Relaxed structures: I-4 ZnGa2Se4(100) on Pbcn Rh2O3(100)

1 cell of ZnGa2Se4(100) on 2 of Rh2O3(100), with [010] along [001]; the film is strained by −2.8% and −4.8% in the plane and +4.0% along its normal. The learned potential PET-MAD placed the film on the substrate, for up to three pairs of terminations. DFT then relaxed up to 6 Å on each side of the interface, with the rest of the substrate held and the rest of the film rigid, and the same atoms of each slab alone.

The interface (14 Ga, 84 O, 56 Rh, 28 Se and 7 Zn atoms), relaxed in r2SCAN+rVV10:
189
Lattice="0 5.3801 0 -10.3537 0 0 0 0 60.48" pbc="T T F"
O -9.812 2.039 7.327
O -4.635 2.039 7.327
O -5.721 4.729 7.322
O -0.544 4.729 7.322
Rh -9.137 0.198 7.659
Rh -3.96 0.198 7.659
Rh -6.397 2.888 7.658
Rh -1.221 2.888 7.658
O -7.499 1.347 8.325
O -2.322 1.347 8.325
O -8.037 4.039 8.327
O -2.861 4.039 8.327
Rh -9.044 2.517 9.147
Rh -3.867 2.517 9.147
Rh -6.491 5.207 9.144
Rh -1.314 5.207 9.144
O -9.802 0.578 9.502
O -4.625 0.578 9.502
O -5.737 3.267 9.502
O -0.56 3.267 9.502
O -7.223 0.615 10.927
O -2.046 0.615 10.927
O -8.312 3.305 10.928
O -3.135 3.305 10.928
Rh -6.481 2.517 11.257
Rh -1.304 2.517 11.257
Rh -9.052 5.207 11.257
Rh -3.875 5.207 11.257
O -10.094 1.342 12.027
O -4.917 1.342 12.027
O -5.437 4.032 12.029
O -0.26 4.032 12.029
Rh -6.472 0.164 12.801
Rh -1.295 0.164 12.801
Rh -9.058 2.854 12.801
Rh -3.881 2.854 12.801
O -7.216 2.079 13.124
O -2.039 2.079 13.124
O -8.314 4.769 13.124
O -3.137 4.769 13.124
O -9.805 2.079 14.553
O -4.628 2.079 14.553
O -5.726 4.769 14.553
O -0.549 4.769 14.553
Rh -9.061 0.164 14.876
Rh -3.884 0.164 14.876
Rh -6.47 2.854 14.876
Rh -1.293 2.854 14.876
O -7.503 1.345 15.649
O -2.327 1.345 15.649
O -8.027 4.035 15.649
O -2.85 4.035 15.649
Rh -9.061 2.526 16.422
Rh -3.884 2.526 16.422
Rh -6.47 5.216 16.422
Rh -1.293 5.216 16.422
O -9.805 0.611 16.746
O -4.628 0.611 16.746
O -5.726 3.301 16.746
O -0.549 3.301 16.746
O -7.216 0.611 18.174
O -2.039 0.611 18.174
O -8.314 3.301 18.174
O -3.137 3.301 18.174
Rh -6.472 2.526 18.498
Rh -1.295 2.526 18.498
Rh -9.058 5.216 18.498
Rh -3.881 5.216 18.498
O -10.092 1.345 19.271
O -4.915 1.345 19.271
O -5.439 4.035 19.271
O -0.262 4.035 19.271
Rh -6.472 0.164 20.044
Rh -1.295 0.164 20.044
Rh -9.058 2.854 20.044
Rh -3.881 2.854 20.044
O -7.216 2.079 20.368
O -2.039 2.079 20.368
O -8.314 4.769 20.368
O -3.137 4.769 20.368
O -9.805 2.079 21.796
O -4.628 2.079 21.796
O -5.726 4.769 21.796
O -0.549 4.769 21.796
Rh -9.061 0.164 22.119
Rh -3.884 0.164 22.119
Rh -6.47 2.854 22.119
Rh -1.293 2.854 22.119
O -7.503 1.345 22.893
O -2.327 1.345 22.893
O -8.027 4.035 22.893
O -2.85 4.035 22.893
Rh -9.061 2.526 23.666
Rh -3.884 2.526 23.666
Rh -6.47 5.216 23.666
Rh -1.293 5.216 23.666
O -9.805 0.611 23.989
O -4.628 0.611 23.989
O -5.726 3.301 23.989
O -0.549 3.301 23.989
O -7.216 0.611 25.418
O -2.039 0.611 25.418
O -8.314 3.301 25.418
O -3.137 3.301 25.418
Rh -6.472 2.526 25.741
Rh -1.295 2.526 25.741
Rh -9.058 5.216 25.741
Rh -3.881 5.216 25.741
O -10.089 1.353 26.509
O -4.912 1.353 26.5
O -5.443 4.043 26.5
O -0.265 4.04 26.517
Rh -6.465 0.169 27.277
Rh -1.306 0.177 27.286
Rh -9.058 2.864 27.283
Rh -3.894 2.859 27.284
O -7.214 2.086 27.625
O -2.065 2.068 27.61
O -8.302 4.776 27.624
O -3.133 4.771 27.62
O -9.812 2.115 28.991
O -4.626 2.119 28.988
O -5.708 4.791 28.981
O -0.559 4.824 29.026
Rh -9.042 0.217 29.405
Rh -3.876 0.196 29.395
Rh -1.334 2.849 29.391
Rh -6.448 2.888 29.407
O -7.485 1.36 30.207
O -2.338 1.351 30.247
O -2.866 4.023 30.25
O -8.017 4.066 30.219
Rh -9.135 2.573 30.933
Rh -6.387 5.236 30.946
Rh -1.233 5.195 30.867
Rh -3.943 2.488 31.127
O -4.593 0.628 31.168
O -9.849 0.711 31.178
O -0.588 3.34 31.151
O -5.699 3.371 31.21
Se -6.681 0.783 33.098
Se -9.119 3.442 33.167
Ga -4.461 1.928 33.582
Ga -7.291 4.311 34.407
Zn -9.642 1.822 34.783
Se -3.311 0.36 35.331
Se -5.811 2.882 35.514
Se -1.052 3.165 35.717
Se -8.456 0.303 36.072
Zn -4.699 4.47 36.959
Ga -2.281 1.646 37.069
Ga -10.031 4.36 37.273
Se -6.115 0.439 38.485
Se -8.532 2.924 38.471
Se -3.398 3.121 38.59
Se -1.092 0.275 38.663
Zn -9.96 1.703 39.981
Ga -4.746 1.697 39.977
Ga -7.359 4.388 39.967
Se -3.367 0.268 41.326
Se -0.987 3.154 41.367
Se -8.541 0.426 41.495
Se -6.154 2.951 41.452
Ga -2.182 1.698 42.843
Ga -9.923 4.386 42.852
Zn -4.783 4.393 42.857
Se -6.164 0.464 44.242
Se -8.544 2.958 44.202
Se -0.977 0.261 44.327
Se -3.364 3.116 44.371
Zn -9.96 1.703 45.733
Ga -4.746 1.697 45.728
Ga -7.359 4.388 45.719
Se -3.367 0.268 47.077
Se -0.987 3.154 47.118
Se -8.551 0.426 47.245
Se -6.157 2.939 47.204
Ga -2.173 1.689 48.584
Ga -9.922 4.367 48.618
Zn -4.772 4.402 48.598
Se -6.237 0.328 50.027
Se -8.484 3.035 49.988
Se -1.01 0.242 50.083
Se -3.326 3.128 50.136
Ga -5.14 2.018 51.172
Zn -9.588 1.375 51.271
Ga -7.442 4.395 51.793
Se -8.848 0.265 53.145
Se -5.912 3.065 53.05

The strained slab of I-4 ZnGa2Se4(100) alone (14 Ga, 28 Se and 7 Zn atoms), relaxed in r2SCAN+rVV10:
49
Lattice="0 5.3801 0 -10.3537 0 0 0 0 33.6" pbc="T T F"
Se -8.84 3.116 6.511
Se -5.901 0.319 6.605
Ga -7.432 4.366 7.861
Zn -9.586 2.009 8.383
Ga -5.128 1.361 8.484
Se -3.316 0.255 9.525
Se -6.227 3.053 9.627
Se -1.009 3.144 9.57
Se -8.479 0.346 9.662
Ga -9.919 4.398 11.033
Ga -2.164 1.696 11.075
Zn -4.761 4.357 11.06
Se -6.155 0.449 12.435
Se -8.55 2.949 12.397
Se -0.974 0.233 12.54
Se -3.359 3.111 12.588
Zn -9.959 1.688 13.926
Ga -4.746 1.682 13.921
Ga -7.359 4.373 13.912
Se -3.367 0.254 15.271
Se -0.986 3.14 15.311
Se -8.541 0.411 15.44
Se -6.154 2.936 15.396
Ga -2.182 1.683 16.787
Ga -9.923 4.372 16.797
Zn -4.782 4.378 16.801
Se -8.544 2.944 18.146
Se -6.163 0.449 18.187
Se -0.977 0.246 18.271
Se -3.364 3.101 18.315
Zn -9.959 1.688 19.677
Ga -4.746 1.682 19.672
Ga -7.359 4.373 19.663
Se -3.367 0.254 21.022
Se -6.156 2.925 21.148
Se -0.986 3.14 21.062
Se -8.551 0.411 21.19
Ga -2.173 1.674 22.528
Zn -4.771 4.388 22.543
Ga -9.922 4.352 22.563
Se -8.484 3.02 23.933
Se -1.01 0.227 24.027
Se -6.237 0.313 23.972
Se -3.326 3.113 24.08
Ga -5.139 2.003 25.117
Zn -9.588 1.36 25.215
Ga -7.442 4.381 25.737
Se -5.911 3.05 26.995
Se -8.848 0.25 27.09
